Relaxed surfaces of Ba3AlFO4 (I4/mcm)

Miller indices refer to the conventional cell with roughly a = 7.2 Å, c = 11.7 Å. A slab's termination, or an adsorbate's site, needn't be the most stable one. Unless it was free, the lattice is the bulk crystal's, which may come from another functional.

A (112) slab (6 Al, 18 Ba, 6 F and 24 O atoms), relaxed in r2SCAN:
54
Lattice="7.7032 0 0 0 10.2155 0 0 0 27.2703" pbc="T T F"
Ba 3.342 5.926 8.008
O 5.168 7.632 8.293
Ba 5.666 10.166 8.343
O 3.735 3.937 9.228
Ba 1.475 2.454 9.257
O 3.734 1.164 9.352
O 6.404 2.303 9.396
F 0.565 10.088 9.51
F 1.042 5.107 9.579
Al 4.698 2.591 9.84
Al 4.772 7.615 10.018
O 3.009 7.371 10.075
Ba 0.426 7.585 10.356
O 5.402 9.113 10.715
O 5.562 6.32 10.892
O 4.797 2.702 11.606
Ba 6.935 4.325 11.582
Ba 6.946 0.821 11.746
Ba 3.065 10.161 11.671
Ba 3.102 5.122 11.8
O 1.518 2.448 11.877
O 0.669 9.028 12.709
O 0.62 6.284 12.824
Ba 5.842 7.662 13.126
O 3.194 7.656 13.38
F 5.246 0 13.635
F 5.246 5.108 13.635
Al 1.437 7.673 13.594
Al 1.352 2.542 13.676
O 7.298 2.56 13.891
Ba 4.649 2.554 14.145
O 2.169 3.932 14.446
O 2.12 1.188 14.561
O 1.27 7.768 15.393
Ba 7.39 5.093 15.47
Ba 3.546 9.395 15.525
Ba 7.426 0.054 15.6
Ba 3.557 5.891 15.688
O 5.694 7.514 15.665
O 4.93 3.895 16.378
O 5.089 1.102 16.555
Ba 2.363 2.63 16.914
O 7.483 2.845 17.195
Al 5.72 2.601 17.252
Al 5.793 7.624 17.431
F 1.747 5.108 17.692
F 2.223 0.127 17.761
O 4.088 7.912 17.874
O 6.757 9.051 17.918
O 6.757 6.278 18.042
Ba 1.313 7.761 18.013
Ba 4.826 0.049 18.927
O 5.324 2.584 18.978
Ba 7.149 4.289 19.262

A (112) slab (6 Al, 18 Ba, 6 F and 24 O atoms), relaxed in r2SCAN with the first 18 atoms held:
54
Lattice="7.7032 0 0 0 10.2155 0 0 0 26.23" pbc="T T F"
O 3.769 2.554 11.723
Ba 2.158 0 11.852
Ba 6.01 0.821 11.852
Ba 6.01 4.287 11.852
Ba 2.158 5.108 11.852
O 0.548 2.554 11.981
O 7.329 6.272 13.021
O 7.329 9.051 13.021
Ba 4.861 7.662 13.149
O 2.225 7.662 13.466
F 4.316 0 13.764
Al 0.465 2.554 13.764
F 4.316 5.108 13.764
Al 0.465 7.662 13.764
O 6.408 2.554 14.061
Ba 3.772 2.554 14.378
O 1.303 1.164 14.507
O 1.303 3.944 14.507
Ba 1.614 5.968 7.948
O 7.563 7.662 7.945
Ba 1.614 9.355 7.948
O 3.779 7.662 8.067
Ba 5.202 5.186 8.304
Ba 5.202 10.137 8.304
O 2.89 1.117 9.266
O 2.89 3.991 9.266
Ba 0.61 2.554 9.444
O 5.478 2.554 9.4
F 7.576 0.048 9.701
F 7.576 5.06 9.701
Al 3.759 2.554 9.927
Al 3.78 7.662 9.867
O 2.045 7.662 10.136
O 4.676 6.26 10.475
O 4.676 9.063 10.475
Ba 7.197 7.662 10.635
O 0.388 7.662 15.528
O 4.807 7.662 15.621
Ba 6.608 5.202 15.849
Ba 2.668 5.901 15.831
Ba 2.668 9.422 15.831
Ba 6.608 10.121 15.849
O 4.146 1.188 16.674
O 4.146 3.92 16.674
Al 5.042 2.554 17.176
O 6.719 2.554 17.25
Ba 1.449 2.554 17.28
Al 4.817 7.662 17.461
F 0.952 0.007 17.58
F 0.952 5.101 17.58
O 3.084 7.662 17.747
O 5.925 6.413 17.982
O 5.925 8.911 17.982
Ba 0.478 7.662 18.42

A (101) slab (8 Al, 24 Ba, 8 F and 32 O atoms), relaxed in r2SCAN with the first 30 atoms held:
72
Lattice="7.7032 0 0 -0.9296 12.7605 0 0 0 28.0435" pbc="T T F"
Ba 4.861 4.21 11.999
Ba 0.544 10.591 11.999
O 2.225 4.021 12.253
O 5.612 10.401 12.253
Ba 6.475 0.652 12.491
Al 0.465 3.842 12.491
Ba 2.158 7.032 12.491
Al 3.852 10.223 12.491
O -0.374 5.4 12.729
O 3.013 11.78 12.729
Ba 2.623 1.309 12.983
Ba 6.01 7.689 12.983
O 0.382 2.774 13.919
O 3.769 9.154 13.919
F 4.316 5.887 14.022
F 0 12.267 14.022
O 4.864 2.62 14.125
O 0.548 9 14.125
Ba 2.623 4.084 15.06
Ba 6.01 10.464 15.06
O 1.303 6.374 15.314
O 4.69 12.754 15.314
Al 4.781 1.551 15.552
Ba 6.475 4.741 15.552
Al 0.465 7.931 15.552
Ba 2.158 11.121 15.552
O 3.021 1.373 15.79
O 6.408 7.753 15.79
Ba 0.385 1.183 16.044
Ba 3.772 7.563 16.044
F 3.57 10.619 8.049
O 0.844 1.368 8.557
O 4.393 7.583 8.586
Ba 6.22 2.276 8.841
Ba 2.072 8.691 8.751
O 4.678 4.6 9.262
O 0.243 11.083 9.281
Al 3.897 6.202 9.537
Ba 5.553 9.744 9.496
O 2.085 6.084 9.597
Al -0.435 12.711 9.568
Ba 2.184 3.245 9.66
O 5.477 12.686 9.795
Ba 7.083 5.848 9.914
Ba 2.773 12.161 9.867
F 4.258 1.846 10.752
F -0.032 8.195 10.756
O 7.403 3.335 10.931
O 3.035 9.63 11.004
O 1.248 0.346 11.142
O 4.542 6.59 11.176
O 3.998 5.048 16.901
O -0.226 11.564 16.868
O 1.282 8.524 17.039
O 5.546 2.059 17.112
F 0.988 3.548 17.291
F 4.348 9.959 17.288
Ba 4.937 12.306 18.13
O 6.543 5.468 18.249
Ba 1.544 5.993 18.177
Ba 3.062 2.148 18.383
O 2.232 12.07 18.447
Al 4.751 5.443 18.475
Ba 6.467 8.41 18.548
Al 0.419 11.952 18.507
O 0.567 0.793 18.781
O 4.073 7.071 18.762
Ba 6.729 3.118 19.203
Ba 2.245 9.463 19.292
O 4.402 4.026 19.486
O -0.077 10.571 19.458
F 0.747 7.535 19.994

A (100) slab (6 Al, 18 Ba, 6 F and 24 O atoms), relaxed in r2SCAN:
54
Lattice="7.2234 0 0 0 11.5325 0 0 0 25.4744" pbc="T T F"
Ba 2.948 0 7.868
Ba 4.275 5.766 7.868
O 4.758 1.874 8.301
O 2.465 3.893 8.301
O 2.465 7.64 8.301
O 4.758 9.659 8.301
F 0.375 0 8.945
F 6.848 5.766 8.945
Al 3.612 2.883 9.195
Al 3.612 8.649 9.195
Ba 0 2.883 9.261
Ba 0 8.649 9.261
O 2.743 1.652 10.141
O 4.481 4.115 10.141
O 4.481 7.418 10.141
O 2.743 9.881 10.141
Ba 5.036 0 10.32
Ba 2.188 5.766 10.32
Ba 1.304 0 11.471
Ba 5.92 5.766 11.471
O 6.264 1.797 11.719
O 0.959 3.969 11.719
O 0.959 7.564 11.719
O 6.264 9.735 11.719
F 3.612 0 12.737
Al 0 2.883 12.737
Ba 3.612 2.883 12.737
F 3.612 5.766 12.737
Al 0 8.649 12.737
Ba 3.612 8.649 12.737
O 0.959 1.797 13.755
O 6.264 3.969 13.755
O 6.264 7.564 13.755
O 0.959 9.735 13.755
Ba 5.92 0 14.003
Ba 1.304 5.766 14.003
Ba 2.188 0 15.154
Ba 5.036 5.766 15.154
O 4.481 1.652 15.334
O 2.743 4.115 15.334
O 2.743 7.418 15.334
O 4.481 9.881 15.334
Ba 0 2.883 16.214
Ba 0 8.649 16.214
Al 3.612 2.883 16.279
Al 3.612 8.649 16.279
F 6.848 0 16.529
F 0.375 5.766 16.529
O 2.465 1.874 17.173
O 4.758 3.893 17.173
O 4.758 7.64 17.173
O 2.465 9.659 17.173
Ba 4.275 0 17.606
Ba 2.948 5.766 17.606

A (111) slab (10 Al, 30 Ba, 10 F and 40 O atoms), relaxed in r2SCAN:
90
Lattice="10.2155 0 0 -5.1077 12.613 0 0 0 29.1096" pbc="T T F"
O 7.049 5.522 8.51
O 8.808 2.961 8.75
Ba 7.606 0.742 8.928
O 6.032 2.66 9.027
Ba 5.718 7.495 9.026
Al 7.311 3.863 9.089
Ba 0.114 9.732 9.185
O -2.287 8.707 9.403
F -0.142 12.29 9.679
Ba -1.126 6.25 9.836
F 0.038 0.244 9.89
O 2.382 10.387 10.148
Ba -2.625 12.237 10.637
O 1.121 7.833 10.675
O 7.658 4.203 10.824
O 3.953 7.79 10.845
Al 2.557 8.86 11.044
Ba -0.367 2.629 11.102
Al -2.445 9.004 11.149
Ba 5.257 2.664 11.354
Ba 2.596 5.704 11.525
O 7.628 1.125 11.64
O -3.832 9.975 11.637
O -1.073 10.038 11.579
O -2.369 7.414 11.882
Ba 4.301 11.497 12.024
F 0.035 5.295 12.119
Ba 0.858 11.639 12.196
O 2.494 3.147 12.376
F 5.022 5.282 12.359
O 3.89 0.584 12.743
O 2.537 9.408 12.743
O 1.169 0.516 12.871
Ba 7.604 5.093 13.041
Al 2.521 1.604 13.278
Ba -0.009 7.93 13.347
Al 7.679 1.559 13.385
Ba 5.155 7.948 13.369
O 9.053 2.617 13.767
O 6.252 2.506 13.898
Ba -2.56 10.92 13.893
O 2.527 6.37 14.102
O 2.629 12.593 14.178
Ba 0.8 4.217 14.449
F 0 10.545 14.555
F 5.108 10.545 14.555
Ba 4.307 4.259 14.66
O -2.629 8.496 14.932
O 2.581 2.106 15.007
O -1.144 5.97 15.212
Ba 2.56 10.169 15.217
O 6.27 5.86 15.342
Ba -0.047 0.528 15.741
Al -2.571 6.917 15.724
Ba 5.117 0.546 15.763
Al 2.587 6.872 15.831
Ba 7.719 3.383 16.069
O 3.939 7.96 16.239
O 1.218 7.892 16.366
O -2.537 11.681 16.366
O 2.614 5.329 16.734
F 0.086 3.194 16.751
Ba -0.858 9.45 16.914
F 5.072 3.181 16.99
Ba 5.915 9.592 17.085
O 7.476 1.062 17.228
O -2.521 7.351 17.47
O 1.073 11.051 17.53
O 3.832 11.115 17.472
Ba 2.512 2.773 17.585
Ba -0.149 5.813 17.755
Ba 5.474 5.847 18.007
Al 2.445 12.085 17.96
Al -2.557 12.229 18.066
O 1.155 0.686 18.264
O 7.666 4.273 18.285
O 3.987 0.643 18.435
Ba 2.625 8.853 18.473
O -2.382 10.702 18.961
F 5.07 8.232 19.219
Ba 6.234 2.227 19.274
F 0.142 8.799 19.431
O 2.287 12.383 19.707
Ba -0.114 11.357 19.925
Al 8.012 4.614 20.02
Ba 9.605 0.981 20.084
O -0.924 5.816 20.083
Ba -2.498 7.734 20.182
O 6.515 5.515 20.36
O 8.275 2.955 20.6
